Relaxed surfaces of ZrSiO4 (I41/a)

Miller indices refer to the conventional cell with roughly a = 4.7 Å, c = 10.5 Å. A slab's termination, or an adsorbate's site, needn't be the most stable one. Unless it was free, the lattice is the bulk crystal's, which may come from another functional.

A (001) slab (16 O, 4 Si and 4 Zr atoms), relaxed in r2SCAN+rVV10:
24
Lattice="4.7317 0 0 0 4.7317 0 0 0 24.5061" pbc="T T F"
O 1.152 2.615 7.466
O 3.58 4.483 7.466
Si 0 3.549 8.186
Zr 2.366 1.183 8.362
O 3.926 2.372 9.058
O 0.806 4.725 9.058
O 3.125 0.056 10.153
O 1.606 2.309 10.153
Zr 0 1.183 10.934
Si 2.366 3.549 10.933
O 3.596 2.799 11.739
O 1.136 4.299 11.739
O 3.596 0.433 12.767
O 1.136 1.933 12.767
Si 2.366 1.183 13.573
Zr 0 3.549 13.572
O 3.125 2.422 14.353
O 1.606 4.675 14.353
O 3.926 0.006 15.448
O 0.806 2.359 15.448
Zr 2.366 3.549 16.144
Si 0 1.183 16.32
O 1.152 0.249 17.04
O 3.58 2.117 17.04

A (103) slab (32 O, 8 Si and 8 Zr atoms), relaxed in r2SCAN+rVV10:
48
Lattice="4.7317 0 0 -2.3659 8.8282 0 0 0 25.9805" pbc="T T F"
O 0.24 6.329 7.519
O 1.65 0.104 7.609
O 0.61 3.683 7.826
Si -0.651 7.463 8.201
O 4.107 0.919 8.492
Zr 1.14 1.935 8.509
Zr 1.205 5.248 8.931
O 2.785 6.789 8.966
O 2.562 3.624 9.286
O 0.286 7.629 9.691
Si 3.532 0.239 9.814
O 2.298 1.241 10.2
O 0.139 2.559 10.382
O -0.383 5.07 10.402
Si 3.605 3.596 10.518
O 2.378 8.768 10.874
O 1.922 5.631 11.233
Zr -1.234 6.989 11.228
O 2.819 3.14 11.904
Zr 1.21 1.654 11.978
O -0.05 8.634 12.239
Si 1.2 5.135 12.634
O 0.477 3.661 12.763
O -0.047 6.193 12.847
O 2.413 7.514 13.133
O 4.254 1.219 13.218
Si 1.165 8.572 13.346
O 2.416 5.073 13.742
Zr 3.522 3.226 14.002
O 1.912 1.739 14.077
O 0.444 8.077 14.747
Zr -1.132 6.719 14.753
O -0.012 4.94 15.107
Si 1.127 1.283 15.462
O -0.139 2.321 15.599
O -1.983 8.638 15.579
O 2.434 3.639 15.78
Si 1.199 4.64 16.167
O 2.08 6.079 16.289
O 2.17 1.255 16.695
O -0.419 6.919 17.015
Zr 1.16 8.46 17.05
Zr 3.592 2.944 17.472
O 0.625 3.961 17.489
Si 3.017 6.244 17.779
O 4.122 1.196 18.155
O 3.082 4.775 18.371
O 2.126 7.379 18.462

A (112) slab (32 O, 8 Si and 8 Zr atoms), relaxed in r2SCAN+rVV10:
48
Lattice="6.2254 0 0 0 6.6917 0 0 0 25.8853" pbc="T T F"
O 3.26 0.277 7.557
O 1.222 2.688 7.962
O 3.161 4.399 8.091
O 0.722 5.51 8.281
Zr 1.71 0.807 8.599
Si 1.636 4.129 8.569
Zr 4.513 5.788 8.599
O 5.573 1.083 8.694
Si 4.856 2.304 9.415
O 5.282 3.852 9.438
O 3.275 2.09 9.602
O 2.963 6.186 9.976
O 1.51 3.876 10.284
O 1.265 1.162 10.805
O 5.532 6.122 10.76
O 5.188 2.124 11.149
Si 6.106 0.749 11.51
Zr 6.053 4.248 11.461
Zr 2.788 2.528 11.572
Si 2.895 5.847 11.559
O 3.774 4.454 11.691
O 3.376 0.564 12.307
O 1.443 5.507 12.282
O 1.069 2.824 12.762
O 5.987 0.522 13.123
O 3.68 2.782 13.579
O 5.614 4.531 13.604
O 3.282 5.584 14.194
Zr 4.268 0.818 14.313
Si 4.161 4.19 14.326
Si 0.95 2.597 14.375
Zr 1.003 5.79 14.425
O 1.868 1.222 14.736
O 5.791 2.184 15.08
O 1.524 3.915 15.125
O 5.546 6.161 15.601
O 4.093 3.851 15.909
O 3.781 1.256 16.283
O 1.774 6.185 16.447
Si 2.2 1.042 16.471
O 1.483 2.263 17.191
Zr 5.346 2.539 17.286
Zr 2.544 4.249 17.286
Si 5.42 5.908 17.316
O 0.109 4.528 17.605
O 3.895 5.639 17.794
O 5.834 0.657 17.924
O 3.796 3.069 18.328

A (105) slab (48 O, 12 Si and 12 Zr atoms), relaxed in r2SCAN+rVV10:
72
Lattice="4.7317 0 0 -2.3659 12.942 0 0 0 26.6017" pbc="T T F"
O 1.851 3.618 7.488
O 2.877 6.621 7.686
O 2.633 9.219 7.857
Zr 3.398 4.841 8.006
O 0.173 1.454 8.282
O 1.716 11.733 8.447
Si 1.125 2.694 8.658
Si 1.753 10.197 8.761
O 0.172 6.299 9.009
Zr -1.138 7.967 9.102
O 0.008 3.782 9.27
O 0.457 9.389 9.385
O -0.496 12.318 9.472
Zr 3.638 0.464 9.588
O 2.395 2.281 9.641
O 2.468 4.965 9.825
Si 1.207 5.963 10.215
O 2.702 10.044 10.24
O 1.983 7.407 10.425
Si -1.144 11.469 10.637
O -0.026 1.917 11.036
Zr 3.601 3.692 11.163
O 2.296 12.342 11.165
O -0.439 7.784 11.339
O 0.431 5.195 11.438
Zr 1.149 9.131 11.632
O 2.416 0.583 11.722
O 0.01 10.907 11.663
Si 1.185 1.588 12.095
O 1.921 3.051 12.295
O 2.821 5.535 12.371
Si -1.17 6.982 12.595
O 2.317 10.526 12.941
O 2.325 7.995 13.024
Zr 1.178 12.383 13.055
O -0.426 3.42 13.237
O 0.426 0.839 13.365
Zr 1.188 4.818 13.547
O 0.041 9.206 13.577
O 0.049 6.676 13.661
Si -1.196 10.219 14.007
O -0.455 11.666 14.231
O 2.811 1.208 14.307
Si 3.547 2.672 14.507
O 2.316 3.676 14.88
O 2.356 6.294 14.938
Zr 1.217 8.07 14.97
O 1.935 12.006 15.164
O 2.805 9.417 15.262
Zr 1.131 0.567 15.439
O 0.07 4.86 15.437
O 0.026 2.342 15.566
Si 3.51 5.733 15.965
O 0.383 9.794 16.177
O -0.337 7.157 16.362
Si 1.159 11.238 16.387
O -0.102 12.236 16.776
O 2.336 1.978 16.961
Zr 1.094 3.795 17.013
O 2.862 4.883 17.13
O 1.909 7.812 17.217
O -0.008 0.477 17.332
Zr -1.228 9.235 17.5
O 2.193 10.902 17.593
Si 0.613 7.004 17.84
Si 3.606 1.566 17.944
O 0.649 5.468 18.155
O -0.173 2.805 18.319
Zr -1.032 12.361 18.596
O -0.267 7.982 18.745
O -0.511 10.58 18.915
O 2.881 0.641 19.114
